Relaxed point defects in YGe2 (Cmmm)

Each is one defect in a periodic cell, named by the atoms that it adds and removes. Nearby atoms may have rearranged, and its site needn't be the most stable one. Unless it was free, the lattice is the bulk crystal's, which may come from another functional.

Fe in place of one Y atom (FeGe72Y35, net moment 2.6 μB), relaxed in r2SCAN:
108
Lattice="0 0 11.8693 -12.1729 0 0 30.4322 -15.9552 0" pbc="T T T"
Y 16.238 -13.684 0.015
Y 20.286 -13.684 0.015
Y 24.348 -13.649 0.005
Ge 6.084 -8.558 0.001
Ge 0.003 -5.05 0.01
Fe 6.088 -5.169 1.568
Ge 24.348 -15.867 1.985
Ge 14.194 -12.589 1.98
Ge 18.261 -12.61 1.981
Ge 22.33 -12.589 1.98
Y 8.134 -10.086 1.98
Y 16.215 -10.085 1.98
Y 12.175 -9.901 1.982
Ge 4.804 -7.283 2.038
Ge 7.375 -7.284 2.023
Y 1.97 -6.242 1.987
Y 10.208 -6.241 1.987
Ge -4.027 -3.773 1.984
Ge 4.031 -3.773 1.984
Ge 0.002 -3.434 1.986
Ge -8.273 -1.234 1.982
Ge -3.896 -1.234 1.981
Ge -10.59 -0.003 1.979
Ge -1.577 -0.003 1.979
Y 16.241 -13.688 3.944
Y 20.282 -13.687 3.944
Y 24.348 -13.641 3.955
Ge 10.179 -11.086 3.995
Ge 14.17 -11.087 3.995
Ge 18.26 -11.087 3.983
Ge 6.095 -8.526 4.008
Ge 9.801 -8.535 4.003
Ge 14.549 -8.535 4.004
Ge 12.176 -7.605 4.009
Ge 4.107 -5.288 3.994
Ge 8.069 -5.29 3.993
Ge 0.002 -5.039 3.967
Y -6.084 -2.561 3.961
Y -2.016 -2.532 3.994
Y 2.02 -2.532 3.994
Ge 0.002 -0.183 4.061
Ge 22.331 -15.932 4.27
Ge 26.365 -15.932 4.27
Ge 14.203 -12.784 5.904
Ge 18.261 -12.807 5.889
Ge 22.321 -12.783 5.904
Ge -4.056 -3.494 5.887
Ge 4.061 -3.492 5.888
Ge 0.002 -3.422 5.937
Ge -10.143 -0.152 5.949
Ge -6.084 -0.219 5.887
Ge -2.026 -0.152 5.95
Y 8.118 -10.065 5.979
Y 16.232 -10.066 5.98
Y 12.175 -10.004 5.953
Y 2.018 -6.179 5.962
Y 6.089 -6.155 5.996
Y 10.159 -6.179 5.962
Y 24.348 -13.862 7.909
Y 16.232 -13.792 7.914
Y 20.291 -13.792 7.913
Ge 18.262 -11.375 7.919
Ge 10.175 -11.345 7.919
Ge 14.175 -11.345 7.918
Ge 6.089 -8.863 7.922
Ge 10.143 -8.847 7.922
Ge 14.207 -8.846 7.922
Ge 4.075 -7.399 7.911
Ge 8.102 -7.399 7.913
Ge 12.175 -7.439 7.918
Ge 0.002 -4.929 7.916
Ge 4.06 -4.881 7.917
Ge 8.118 -4.881 7.917
Y -6.084 -2.43 7.922
Y -2.046 -2.444 7.924
Y 2.05 -2.444 7.924
Ge -8.178 -0.135 7.911
Ge -3.99 -0.135 7.911
Ge 0.002 -0.146 7.918
Y 6.088 -6.171 9.837
Ge 14.198 -12.793 9.924
Ge 18.262 -12.824 9.939
Ge 22.325 -12.795 9.924
Y 8.12 -10.067 9.86
Y 16.231 -10.067 9.859
Y 12.175 -10.013 9.885
Y 2.028 -6.179 9.887
Y 10.15 -6.18 9.888
Ge -4.052 -3.489 9.95
Ge 0.002 -3.443 9.905
Ge -6.084 -0.194 9.921
Ge -10.145 -0.149 9.879
Ge -2.023 -0.149 9.879
Ge 4.057 -3.491 9.951
Ge 22.325 -15.929 11.557
Ge 26.371 -15.929 11.556
Ge 10.179 -11.084 11.833
Ge 14.172 -11.083 11.833
Ge 18.262 -11.107 11.839
Ge 9.765 -8.514 11.844
Ge 14.587 -8.512 11.843
Ge 12.175 -7.618 11.83
Ge 4.106 -5.314 11.819
Ge 8.072 -5.311 11.818
Y -6.084 -2.513 11.843
Y -2.011 -2.524 11.841
Y 2.016 -2.524 11.841
Ge 0.002 -0.182 11.767

Fe in place of one Ge atom (FeGe71Y36, net moment 2.6 μB), relaxed in r2SCAN:
108
Lattice="0 0 11.8693 -12.1729 0 0 30.4322 -15.9552 0" pbc="T T T"
Y 16.254 -13.681 0
Y 20.265 -13.681 0
Y 24.346 -13.685 0
Ge 10.136 -11.204 0
Ge 14.21 -11.204 0
Ge 18.259 -10.954 0
Ge 10.185 -8.667 0
Ge 14.161 -8.667 0
Fe 6.086 -8.604 0
Ge 4.113 -7.409 0
Ge 8.059 -7.409 0
Ge 12.173 -7.218 0
Ge 4.04 -4.851 0
Ge 8.133 -4.851 0
Ge 0 -4.701 0
Y -6.086 -2.292 0
Y -2.049 -2.264 0
Y 2.049 -2.264 0
Ge -8.106 -0.004 0
Ge -4.067 -0.004 0
Ge 0 0 0
Ge 18.259 -12.588 1.926
Ge -6.086 -0.006 1.946
Ge 20.283 -15.95 1.966
Ge 28.409 -15.95 1.966
Ge 14.205 -12.762 1.976
Ge 22.314 -12.762 1.976
Y 8.154 -9.972 1.982
Y 12.173 -9.99 1.981
Y 16.192 -9.972 1.982
Y 2.025 -5.993 1.974
Y 6.086 -6.037 1.961
Y 10.148 -5.993 1.974
Ge -4.054 -3.269 1.96
Ge 4.054 -3.269 1.96
Ge 0 -3.164 1.977
Y 16.259 -13.702 3.931
Y 20.26 -13.702 3.931
Y 24.346 -13.723 3.943
Ge 6.086 -8.657 3.884
Ge 4.024 -7.238 3.947
Ge 8.148 -7.238 3.947
Y -6.086 -2.241 3.93
Y -2.036 -2.249 3.946
Y 2.036 -2.249 3.946
Ge -8.13 0.001 3.943
Ge -4.043 0.001 3.943
Ge 0 -0.005 3.948
Ge 10.143 -11.253 3.979
Ge 14.203 -11.253 3.979
Ge 18.259 -11.176 3.968
Ge 10.157 -8.725 3.96
Ge 14.189 -8.725 3.96
Ge 12.173 -7.256 3.953
Ge 0 -4.727 3.952
Ge 4.067 -4.723 3.984
Ge 8.106 -4.723 3.984
Ge 20.291 -15.947 5.935
Ge 28.401 -15.947 5.935
Ge 14.216 -12.846 5.935
Ge 22.302 -12.846 5.935
Ge 18.259 -12.729 5.935
Y 12.173 -9.986 5.935
Y 8.104 -9.91 5.935
Y 16.242 -9.91 5.935
Y 6.086 -6.053 5.935
Y 2.026 -5.993 5.935
Y 10.147 -5.993 5.935
Ge 0 -3.187 5.935
Ge -4.065 -3.134 5.935
Ge 4.065 -3.134 5.935
Ge -6.086 -0.008 5.935
Y 16.259 -13.702 7.938
Y 20.26 -13.702 7.938
Y 24.346 -13.723 7.926
Ge 10.143 -11.253 7.89
Ge 14.203 -11.253 7.89
Ge 18.259 -11.176 7.901
Ge 10.157 -8.725 7.91
Ge 14.189 -8.725 7.91
Ge 12.173 -7.256 7.916
Ge 4.024 -7.238 7.923
Ge 8.148 -7.238 7.923
Ge 0 -4.727 7.917
Ge 4.067 -4.723 7.886
Ge 8.106 -4.723 7.886
Y -6.086 -2.241 7.939
Y -2.036 -2.249 7.923
Y 2.036 -2.249 7.923
Ge -8.13 0.001 7.926
Ge -4.043 0.001 7.926
Ge 0 -0.005 7.921
Ge 6.086 -8.657 7.985
Ge 20.283 -15.95 9.903
Ge 28.409 -15.95 9.903
Ge 14.205 -12.762 9.893
Ge 22.314 -12.762 9.893
Ge 18.259 -12.588 9.943
Y 8.154 -9.972 9.887
Y 12.173 -9.99 9.889
Y 16.192 -9.972 9.887
Y 2.025 -5.993 9.895
Y 6.086 -6.037 9.908
Y 10.148 -5.993 9.895
Ge -4.054 -3.269 9.909
Ge 4.054 -3.269 9.909
Ge 0 -3.164 9.892
Ge -6.086 -0.006 9.923
